Relaxed structures from a DFT study of SiHMe(OEt)2 adsorbed on α-cristobalite SiO2(101) with 4.9 single silanols per nm²

They can include metastable forms and reference structures, such as a clean host or a free molecule. Learned potentials proposed many of the starting structures, and made any amorphous part.

A slab (C5H30O66Si33), relaxed in r2SCAN+rVV10 with the first 40 atoms held:
134
Lattice="12.8567 0 0 -2.0524 12.6918 0 0 0 32" pbc="T T F"
H 7.08 2.814 5
H 3.353 5.987 5
H -0.375 9.16 5
H 8.755 12.333 5
H 1.73 0.184 5.474
H 10.859 3.357 5.474
H 7.132 6.53 5.474
H 3.405 9.703 5.474
O 5.86 1.102 6.332
O 2.133 4.275 6.332
O 11.262 7.448 6.332
O 7.535 10.621 6.332
Si 6.589 2.542 6.355
Si 2.862 5.715 6.355
Si -0.866 8.888 6.355
Si 8.264 12.061 6.355
Si 2.254 0.294 6.843
O 9.267 0.518 6.773
Si 11.383 3.467 6.843
O 5.539 3.691 6.773
Si 7.656 6.64 6.843
O 1.812 6.864 6.773
Si 3.929 9.813 6.843
O 10.941 10.037 6.773
O 0 2.816 6.898
O 9.129 5.989 6.898
O 5.402 9.162 6.898
O 1.675 12.335 6.898
Si 5.232 0.017 7.345
O 2.383 1.84 7.29
Si 1.505 3.19 7.345
O 11.512 5.013 7.29
Si 10.634 6.363 7.345
O 7.785 8.186 7.29
Si 6.907 9.536 7.345
O 4.058 11.358 7.29
O 7.806 2.577 7.414
O 4.078 5.75 7.414
O 0.351 8.923 7.414
O 9.48 12.096 7.414
Si 9.101 1.721 7.84
Si 5.38 4.891 7.85
O 10.409 2.669 7.866
O 6.679 5.85 7.862
Si 1.65 8.064 7.855
O 2.953 9.018 7.864
Si 10.78 11.239 7.855
O -0.774 12.194 7.864
O 5.25 0.661 8.821
O 1.543 3.8 8.838
O 10.679 7.011 8.82
O 6.908 10.166 8.835
O 8.849 1.145 9.324
O 5.212 4.292 9.339
O 1.454 7.49 9.354
O 10.597 10.685 9.365
O 9.242 5.319 10.209
O 1.768 11.673 10.241
Si 4.598 0.406 10.269
O 0.112 2.16 10.314
Si 0.914 3.565 10.302
Si 10.016 6.74 10.258
O 5.465 8.531 10.292
Si 6.262 9.938 10.297
O 3.575 1.603 10.625
O -0.105 4.78 10.614
O 8.986 7.935 10.599
O 5.272 11.154 10.669
Si 9.403 1.341 10.825
O 10.857 0.663 10.948
Si 5.703 4.519 10.866
Si 1.944 7.685 10.888
Si 11.072 10.876 10.903
O 7.179 3.91 11.116
O 3.41 7.054 11.109
O -0.307 10.277 11.14
O 9.568 2.9 11.222
O 5.82 6.091 11.205
Si 8.729 4.276 11.345
O 2.062 9.25 11.269
O -1.7 12.427 11.346
O 5.763 0.42 11.384
Si 12.351 1.109 11.377
O 2.073 3.583 11.427
O 11.168 6.751 11.392
Si 4.951 7.441 11.382
O 7.449 9.928 11.402
Si 1.246 10.636 11.376
Si 8.765 9.059 11.742
O 8.378 0.608 11.835
Si 3.408 2.729 11.787
O 4.659 3.754 11.825
Si -0.361 5.897 11.755
O 0.894 6.912 11.85
O 10.036 10.055 11.842
Si 5.048 12.304 11.795
O 12.4 1.828 12.829
O 8.97 4.957 12.81
O 1.453 11.322 12.843
O 5.117 8.025 12.887
H 9.888 4.939 13.12
O 3.275 2.037 13.241
O -0.717 5.161 13.168
H 6.02 8.167 13.193
O 8.464 8.33 13.172
H 2.355 11.329 13.191
H 3.139 1.084 13.266
H -0.339 4.283 13.302
H 8.738 7.409 13.255
O 4.764 11.695 13.261
H 12.071 1.281 13.572
H -1.029 12.326 13.821
H 9.019 1.869 13.854
H 5.493 11.703 13.915
H 9.916 10.822 14.372
O 11.378 0.081 14.717
C 9.188 1.846 14.93
H 7.499 9.765 14.904
C -1.228 12.04 14.854
H 4.995 9.72 15.018
C 10.183 11.651 15.033
H -0.583 11.193 15.09
O 6.82 11.709 15.068
H 9.858 2.669 15.19
H 8.23 2.022 15.422
H 1.087 0.183 15.506
Si 9.91 0.242 15.459
C 6.958 10.381 15.625
C 5.595 9.805 15.924
H 9.994 11.342 16.068
H 5.704 8.806 16.349
H 7.558 10.443 16.54
H 5.061 10.429 16.643
H 10.156 0.117 16.921

A slab (C5H30O66Si33), relaxed in r2SCAN+rVV10 with the first 40 atoms held:
134
Lattice="12.8567 0 0 -2.0524 12.6918 0 0 0 32" pbc="T T F"
H 7.08 2.814 5
H 3.353 5.987 5
H -0.375 9.16 5
H 8.755 12.333 5
H 1.73 0.184 5.474
H 10.859 3.357 5.474
H 7.132 6.53 5.474
H 3.405 9.703 5.474
O 5.86 1.102 6.332
O 2.133 4.275 6.332
O 11.262 7.448 6.332
O 7.535 10.621 6.332
Si 6.589 2.542 6.355
Si 2.862 5.715 6.355
Si -0.866 8.888 6.355
Si 8.264 12.061 6.355
Si 2.254 0.294 6.843
O 9.267 0.518 6.773
Si 11.383 3.467 6.843
O 5.539 3.691 6.773
Si 7.656 6.64 6.843
O 1.812 6.864 6.773
Si 3.929 9.813 6.843
O 10.941 10.037 6.773
O 0 2.816 6.898
O 9.129 5.989 6.898
O 5.402 9.162 6.898
O 1.675 12.335 6.898
Si 5.232 0.017 7.345
O 2.383 1.84 7.29
Si 1.505 3.19 7.345
O 11.512 5.013 7.29
Si 10.634 6.363 7.345
O 7.785 8.186 7.29
Si 6.907 9.536 7.345
O 4.058 11.358 7.29
O 7.806 2.577 7.414
O 4.078 5.75 7.414
O 0.351 8.923 7.414
O 9.48 12.096 7.414
Si 9.108 1.721 7.848
Si 10.774 11.238 7.848
O 10.408 2.679 7.862
Si 5.376 4.889 7.852
O 6.679 5.846 7.864
Si 1.65 8.067 7.857
O 2.955 9.018 7.864
O -0.774 12.186 7.866
O 5.287 0.627 8.837
O 1.539 3.829 8.824
O 10.676 7.004 8.823
O 6.898 10.171 8.833
O 8.94 1.151 9.346
O 5.18 4.29 9.341
O 10.513 10.667 9.334
O 1.452 7.526 9.37
O 0.125 2.113 10.22
O 9.195 5.329 10.196
O 1.778 11.635 10.226
Si 4.627 0.355 10.282
Si 0.886 3.543 10.264
Si 9.996 6.735 10.253
O 5.485 8.501 10.274
Si 6.263 9.925 10.297
O 3.595 1.563 10.59
O -0.152 4.73 10.614
O 8.981 7.937 10.597
O 5.258 11.121 10.697
Si 9.418 1.374 10.876
Si 5.659 4.489 10.875
Si 1.916 7.699 10.914
Si 11.043 10.832 10.851
O -0.345 10.18 10.963
O 10.887 0.754 11.13
O 7.143 3.897 11.107
O 3.391 7.092 11.138
O 9.549 2.943 11.25
O 5.758 6.055 11.24
Si 8.682 4.298 11.343
Si 1.161 10.635 11.341
O -1.667 12.386 11.272
O 5.749 0.357 11.443
Si 12.44 1.092 11.366
O 2.049 3.561 11.387
O 11.148 6.721 11.391
Si 4.945 7.442 11.38
O 1.993 9.246 11.385
O 7.452 9.923 11.395
Si 3.363 2.679 11.739
Si -0.386 5.861 11.748
O 8.351 0.63 11.814
O 4.629 3.685 11.833
O 0.877 6.867 11.842
Si 8.759 9.05 11.753
O 10.037 10.04 11.842
Si 5.071 12.27 11.837
O 1.241 11.456 12.736
O -0.174 1.795 12.821
O 8.889 5.017 12.798
O 5.148 8.057 12.869
H 0.74 1.766 13.14
O 3.02 1.925 13.143
H 3.276 0.993 13.185
H 9.784 4.954 13.158
O -0.717 5.14 13.174
H 8.677 7.373 13.227
H 6.059 8.209 13.152
O 8.443 8.307 13.168
H -0.417 4.228 13.276
O 5.055 11.714 13.34
H -0.71 8.976 13.419
H 1.058 10.975 13.577
H 4.481 11.039 13.729
H 1.513 8.328 14.342
H -0.857 7.525 14.415
C -0.627 8.592 14.438
H 4.866 0.146 14.691
H 6.306 9.653 14.909
C 0.763 8.796 14.988
H 4.273 8.165 15.093
H -1.368 9.097 15.058
O 1.042 10.212 15.075
O 3.742 10.14 15.271
C 2.402 12.595 15.674
H 3.463 0.35 15.761
C 4.449 8.994 15.778
C 5.922 9.315 15.872
Si 2.366 10.769 15.901
H 0.854 8.363 15.99
H 6.481 8.428 16.177
H 5.105 0.367 16.417
H 6.103 10.108 16.599
H 4.045 8.73 16.762
H 2.254 10.295 17.305

A slab (C5H30O66Si33), relaxed in r2SCAN+rVV10 with the first 40 atoms held:
134
Lattice="12.8567 0 0 -2.0524 12.6918 0 0 0 32" pbc="T T F"
H 7.08 2.814 5
H 3.353 5.987 5
H -0.375 9.16 5
H 8.755 12.333 5
H 1.73 0.184 5.474
H 10.859 3.357 5.474
H 7.132 6.53 5.474
H 3.405 9.703 5.474
O 5.86 1.102 6.332
O 2.133 4.275 6.332
O 11.262 7.448 6.332
O 7.535 10.621 6.332
Si 6.589 2.542 6.355
Si 2.862 5.715 6.355
Si -0.866 8.888 6.355
Si 8.264 12.061 6.355
Si 2.254 0.294 6.843
O 9.267 0.518 6.773
Si 11.383 3.467 6.843
O 5.539 3.691 6.773
Si 7.656 6.64 6.843
O 1.812 6.864 6.773
Si 3.929 9.813 6.843
O 10.941 10.037 6.773
O 0 2.816 6.898
O 9.129 5.989 6.898
O 5.402 9.162 6.898
O 1.675 12.335 6.898
Si 5.232 0.017 7.345
O 2.383 1.84 7.29
Si 1.505 3.19 7.345
O 11.512 5.013 7.29
Si 10.634 6.363 7.345
O 7.785 8.186 7.29
Si 6.907 9.536 7.345
O 4.058 11.358 7.29
O 7.806 2.577 7.414
O 4.078 5.75 7.414
O 0.351 8.923 7.414
O 9.48 12.096 7.414
Si 10.783 11.242 7.847
Si 9.105 1.718 7.854
O 10.407 2.674 7.864
Si 5.375 4.89 7.851
O 6.68 5.844 7.865
Si 1.651 8.065 7.853
O 2.953 9.021 7.864
O -0.773 12.197 7.863
O 5.255 0.658 8.824
O 1.535 3.846 8.816
O 10.63 6.986 8.836
O 6.927 10.164 8.831
O 5.153 4.306 9.34
O 10.612 10.677 9.348
O 8.919 1.136 9.351
O 1.462 7.494 9.352
O 0.069 2.18 10.203
Si 4.596 0.408 10.268
Si 0.856 3.596 10.251
O 9.201 5.345 10.316
Si 9.984 6.761 10.298
O 5.477 8.496 10.255
Si 6.268 9.91 10.278
O 1.772 11.676 10.251
O 3.565 1.602 10.609
O -0.161 4.799 10.593
O 8.976 7.976 10.639
O 5.248 11.119 10.616
Si 9.398 1.348 10.886
Si 5.655 4.492 10.868
Si 1.945 7.691 10.887
Si 11.088 10.907 10.877
O 10.877 0.749 11.124
O 7.117 3.847 11.056
O 3.415 7.073 11.121
O 5.79 6.056 11.25
O -0.306 10.284 11.151
O 9.505 2.91 11.265
O 2.064 9.255 11.275
O -1.64 12.473 11.257
O 5.762 0.435 11.389
Si 12.418 1.15 11.354
O 2.013 3.6 11.38
Si 8.637 4.269 11.397
O 11.166 6.782 11.403
Si 4.964 7.435 11.375
O 7.421 9.924 11.41
Si 1.246 10.639 11.387
Si 3.329 2.736 11.744
Si 5.025 12.256 11.748
O 8.36 0.545 11.837
O 4.606 3.721 11.833
Si -0.373 5.91 11.757
O 0.894 6.913 11.837
Si 8.777 9.111 11.78
O 10.024 10.146 11.816
O -0.208 1.87 12.803
O 8.692 4.866 12.897
O 5.188 8.092 12.851
O 1.47 11.315 12.857
H 0.705 1.856 13.127
O 2.957 2.025 13.164
H -0.475 4.238 13.235
O -0.656 5.184 13.181
H 9.513 5.248 13.222
O 8.596 8.42 13.228
H 2.383 11.297 13.18
O 4.654 11.559 13.175
H 3.351 1.166 13.349
H 6.042 7.91 13.262
H 5.094 10.731 13.396
H -1.364 8.434 13.46
H 9.106 12.165 13.819
H 9.093 8.854 13.956
H -1.292 10.859 13.996
H 0.136 8.839 14.298
C -0.948 8.775 14.409
H 7 10.058 14.71
C -1.503 10.126 14.785
H 1.052 0.415 15.007
O 9.927 10.032 14.977
Si 9.009 11.407 15.094
H -1.173 8.034 15.178
H 11.66 1.473 15.259
C 7.297 10.81 15.446
H 6.585 11.636 15.408
H -1.058 10.492 15.714
H 1.18 1.984 15.816
C 0.791 0.968 15.913
C 12.148 0.991 16.112
O 9.579 12.361 16.288
H 7.241 10.354 16.436
H 1.286 0.488 16.759
H 11.888 1.551 17.013

The free adsorbate (C5H14O2Si), relaxed in r2SCAN+rVV10:
22
C5H14O2Si
Si -0.364 1.045 0.195
H -0.149 0.987 1.671
C -1.087 2.629 -0.405
H -0.428 3.469 -0.179
H -2.056 2.817 0.058
H -1.229 2.592 -1.486
C 3.402 0.212 -0.554
C 1.987 -0.196 -0.222
O 1.101 0.878 -0.521
H 4.093 -0.608 -0.353
H 3.701 1.073 0.044
H 3.48 0.482 -1.608
H 1.695 -1.075 -0.807
H 1.909 -0.465 0.841
C -2.696 -2.048 0.539
C -1.311 -1.483 0.324
O -1.411 -0.157 -0.185
H -3.257 -2.038 -0.396
H -3.241 -1.455 1.274
H -2.637 -3.077 0.897
H -0.749 -1.486 1.268
H -0.756 -2.096 -0.394
